Relaxed crystal structures

Bi2Te2O5(TeO3)2 (P21/c), relaxed in r2SCAN:
{"group": "P2_1/c", "cell": {"a": 7.019, "b": 8.015, "c": 19.64, "beta": 105.76}, "sites": [["Bi", "4e", 0.143, 0.1183, 0.0778], ["Bi", "4e", 0.347, 0.6106, 0.915], ["Te", "4e", 0.0351, 0.1643, 0.2542], ["Te", "4e", 0.1827, 0.6431, 0.0722], ["Te", "4e", 0.3395, 0.1197, 0.926], ["Te", "4e", 0.4874, 0.0846, 0.7424], ["O", "4e", 0.0571, 0.6762, 0.9702], ["O", "4e", 0.0637, 0.6466, 0.3444], ["O", "4e", 0.0991, 0.0717, 0.958], ["O", "4e", 0.2062, 0.5226, 0.7666], ["O", "4e", 0.2077, 0.154, 0.7493], ["O", "4e", 0.2439, 0.169, 0.3925], ["O", "4e", 0.321, 0.6544, 0.5836], ["O", "4e", 0.3673, 0.519, 0.0373], ["O", "4e", 0.3856, 0.6033, 0.1885], ["O", "4e", 0.4616, 0.1724, 0.0218], ["O", "4e", 0.4765, 0.224, 0.6649]]}

Er2Te4O11 (C2/c), relaxed in r2SCAN:
{"group": "C2/c", "cell": {"a": 12.316, "b": 5.091, "c": 16.062, "beta": 105.72}, "sites": [["Er", "8f", 0.1186, 0.2487, 0.0362], ["Te", "8f", 0.1215, 0.2198, 0.6977], ["Te", "8f", 0.1281, 0.2188, 0.3749], ["O", "4e", 0, 0.6512, 0.25], ["O", "8f", 0.0235, 0.0793, 0.5944], ["O", "8f", 0.07, 0.3927, 0.456], ["O", "8f", 0.1467, 0.4426, 0.1659], ["O", "8f", 0.208, 0.0469, 0.9474], ["O", "8f", 0.2462, 0.0624, 0.6256]]}
